Relaxed structures: Fm-3m Ag(100) on P63/mmc YSF(10-10)

8 cells of Ag(100) on 1 of YSF(10-10), with [001] along [1-210]; the film is strained by +2.3% and −1.4% in the plane and −0.5% along its normal. The learned potential PET-MAD placed the film on the substrate, for up to three pairs of terminations. DFT then relaxed up to 6 Å on each side of the interface, with the rest of the substrate held and the rest of the film rigid, and the same atoms of each slab alone.

The interface (48 Ag, 24 F, 24 S and 24 Y atoms), relaxed in r2SCAN+rVV10:
120
Lattice="4.0266 0 0 0 16.708 0 0 0 46.08" pbc="T T F"
F 2.008 4.375 6.518
S 0.001 1.467 7.075
Y 4.019 4.144 7.428
S 0.004 6.968 7.379
Y 2.014 0.692 8.598
Y 2.016 8.198 8.578
F 2.014 12.564 8.627
F 2.017 3.252 8.779
S 0.004 15.524 9.504
F 0.003 4.552 9.593
S 0 9.873 9.603
Y 4.026 12.713 9.761
Y 2.012 4.185 10.883
S 2.015 6.934 10.921
F 2.017 13.079 10.973
S 2.013 1.499 11.15
F 4.025 4.122 11.954
Y 0.002 8.441 11.995
F 0.002 12.199 11.969
Y 0.001 16.642 12.008
F 2.013 4.177 13.19
S 2.013 9.796 13.19
Y 2.013 12.531 13.19
S 2.013 15.266 13.19
S 0 1.442 14.352
Y 0 4.177 14.352
S 0 6.912 14.352
F 0 12.531 14.352
Y 2.013 0 15.515
F 2.013 4.177 15.515
Y 2.013 8.354 15.515
F 2.013 12.531 15.515
F 0 4.177 16.677
S 0 9.796 16.677
Y 0 12.531 16.677
S 0 15.266 16.677
S 2.013 1.442 17.84
Y 2.013 4.177 17.84
S 2.013 6.912 17.84
F 2.013 12.531 17.84
Y 0 0 19.002
F 0 4.177 19.002
Y 0 8.354 19.002
F 0 12.531 19.002
F 2.013 4.177 20.164
S 2.013 9.796 20.164
Y 2.013 12.531 20.164
S 2.013 15.266 20.164
S 0 1.442 21.327
Y 0 4.177 21.327
S 0 6.912 21.327
F 0 12.531 21.327
Y 2.012 0.06 22.544
F 2.016 3.827 22.534
Y 2.015 8.334 22.527
F 2.013 12.283 22.493
F 0.004 4.659 23.539
S 0.003 9.769 23.631
Y 0 12.573 23.559
S 4.026 15.342 23.718
F 2.011 13.081 24.711
Y 2.021 4.252 24.758
S 2.009 1.518 24.89
S 2.019 6.983 24.972
F 4.024 11.953 25.655
F 0.01 4.102 25.87
Y 0 8.514 26.049
Y 4.014 0.078 26.087
Y 2.022 12.605 26.841
S 2.005 15.373 27.123
S 2.02 9.886 27.171
F 0.005 13.025 27.726
Ag 1.236 0.185 29.32
Ag 3.293 2.222 29.314
Ag 1.281 4.292 29.339
Ag 3.29 6.361 29.326
Ag 1.234 8.405 29.352
Ag 3.241 10.567 29.566
Ag 3.221 14.776 29.561
Ag 1.27 12.63 29.846
Ag 3.281 0.195 31.417
Ag 1.264 2.228 31.369
Ag 3.266 4.294 31.379
Ag 1.263 6.359 31.378
Ag 3.281 8.4 31.425
Ag 1.231 10.453 31.548
Ag 1.228 14.846 31.538
Ag 3.255 12.662 31.639
Ag 1.253 4.295 33.449
Ag 1.256 0.19 33.498
Ag 3.268 2.241 33.464
Ag 3.267 6.351 33.47
Ag 1.257 8.407 33.501
Ag 3.256 10.516 33.533
Ag 3.256 14.794 33.531
Ag 1.241 12.655 33.56
Ag 3.263 0.122 35.562
Ag 1.25 2.21 35.562
Ag 3.263 4.299 35.562
Ag 1.25 6.387 35.562
Ag 3.263 8.476 35.562
Ag 1.25 10.564 35.562
Ag 3.263 12.653 35.562
Ag 1.25 14.741 35.562
Ag 1.247 0.119 37.599
Ag 3.26 2.208 37.599
Ag 1.247 4.296 37.599
Ag 3.26 6.385 37.599
Ag 1.247 8.473 37.599
Ag 3.26 10.562 37.599
Ag 1.247 12.65 37.599
Ag 3.26 14.739 37.599
Ag 3.259 0.121 39.594
Ag 1.246 2.21 39.594
Ag 3.259 4.298 39.594
Ag 1.246 6.387 39.594
Ag 3.259 8.475 39.594
Ag 1.246 10.564 39.594
Ag 3.259 12.652 39.594
Ag 1.246 14.741 39.594

The slab of P63/mmc YSF(10-10) alone (24 F, 24 S and 24 Y atoms), relaxed in r2SCAN+rVV10:
72
Lattice="4.0266 0 0 0 16.708 0 0 0 34.56" pbc="T T F"
F 2.008 4.375 6.539
S 0.001 1.467 7.096
Y 4.019 4.144 7.449
S 0.004 6.968 7.4
Y 2.014 0.692 8.619
Y 2.016 8.198 8.599
F 2.014 12.564 8.648
F 2.017 3.252 8.799
S 0.004 15.524 9.524
F 0.003 4.552 9.614
S 0 9.873 9.624
Y 4.026 12.713 9.782
Y 2.012 4.185 10.904
S 2.015 6.934 10.942
F 2.017 13.079 10.994
S 2.013 1.499 11.171
F 4.025 4.122 11.975
Y 0.002 8.441 12.016
F 0.002 12.199 11.989
Y 0.001 16.642 12.029
F 2.013 4.177 13.211
S 2.013 9.796 13.211
Y 2.013 12.531 13.211
S 2.013 15.266 13.211
S 0 1.442 14.373
Y 0 4.177 14.373
S 0 6.912 14.373
F 0 12.531 14.373
Y 2.013 0 15.536
F 2.013 4.177 15.536
Y 2.013 8.354 15.536
F 2.013 12.531 15.536
F 0 4.177 16.698
S 0 9.796 16.698
Y 0 12.531 16.698
S 0 15.266 16.698
S 2.013 1.442 17.86
Y 2.013 4.177 17.86
S 2.013 6.912 17.86
F 2.013 12.531 17.86
Y 0 0 19.023
F 0 4.177 19.023
Y 0 8.354 19.023
F 0 12.531 19.023
F 2.013 4.177 20.185
S 2.013 9.796 20.185
Y 2.013 12.531 20.185
S 2.013 15.266 20.185
S 0 1.442 21.348
Y 0 4.177 21.348
S 0 6.912 21.348
F 0 12.531 21.348
Y 2.012 0.088 22.545
Y 2.013 8.289 22.533
F 2.013 3.856 22.563
F 2.014 12.493 22.573
S 4.025 9.862 23.391
F 4.024 4.721 23.55
Y 0.002 12.547 23.643
S 4.024 15.287 23.626
Y 2.01 4.364 24.767
S 2.003 1.516 24.926
F 2.029 12.893 24.925
S 2.015 7.172 25.02
F 0.024 11.636 25.758
F 4.022 4.205 25.883
Y 0.005 9.041 25.941
Y 4.014 16.558 25.965
Y 1.973 12.497 27.094
S 1.998 15.294 27.126
S 2.019 9.82 27.458
F 3.991 12.723 28.009

The strained slab of Fm-3m Ag(100) alone (48 Ag atoms), relaxed in r2SCAN+rVV10:
48
Lattice="4.0266 0 0 0 16.708 0 0 0 24" pbc="T T F"
Ag 1.257 0.134 6.95
Ag 3.271 2.223 6.95
Ag 1.257 4.311 6.95
Ag 3.271 6.4 6.95
Ag 1.257 8.488 6.95
Ag 3.271 10.577 6.95
Ag 1.257 12.665 6.95
Ag 3.271 14.754 6.95
Ag 3.271 0.134 8.934
Ag 1.258 2.222 8.934
Ag 3.271 4.311 8.934
Ag 1.258 6.399 8.934
Ag 3.271 8.488 8.934
Ag 1.258 10.576 8.934
Ag 3.271 12.665 8.934
Ag 1.258 14.753 8.934
Ag 1.259 0.134 10.96
Ag 3.272 2.222 10.96
Ag 1.259 4.311 10.96
Ag 3.272 6.399 10.96
Ag 1.259 8.488 10.96
Ag 3.272 10.576 10.96
Ag 1.259 12.665 10.96
Ag 3.272 14.753 10.96
Ag 3.273 0.133 13.013
Ag 1.259 2.222 13.013
Ag 3.273 4.31 13.013
Ag 1.259 6.399 13.013
Ag 3.273 8.487 13.013
Ag 1.259 10.576 13.013
Ag 3.273 12.664 13.013
Ag 1.259 14.753 13.013
Ag 1.257 0.131 15.051
Ag 3.27 2.22 15.051
Ag 1.257 4.308 15.051
Ag 3.27 6.396 15.051
Ag 1.257 8.485 15.051
Ag 3.27 10.573 15.051
Ag 1.257 12.662 15.051
Ag 3.27 14.751 15.051
Ag 3.269 0.133 17.046
Ag 1.255 2.221 17.046
Ag 3.269 4.31 17.046
Ag 1.255 6.398 17.046
Ag 3.269 8.487 17.046
Ag 1.255 10.575 17.046
Ag 3.269 12.664 17.046
Ag 1.255 14.752 17.046
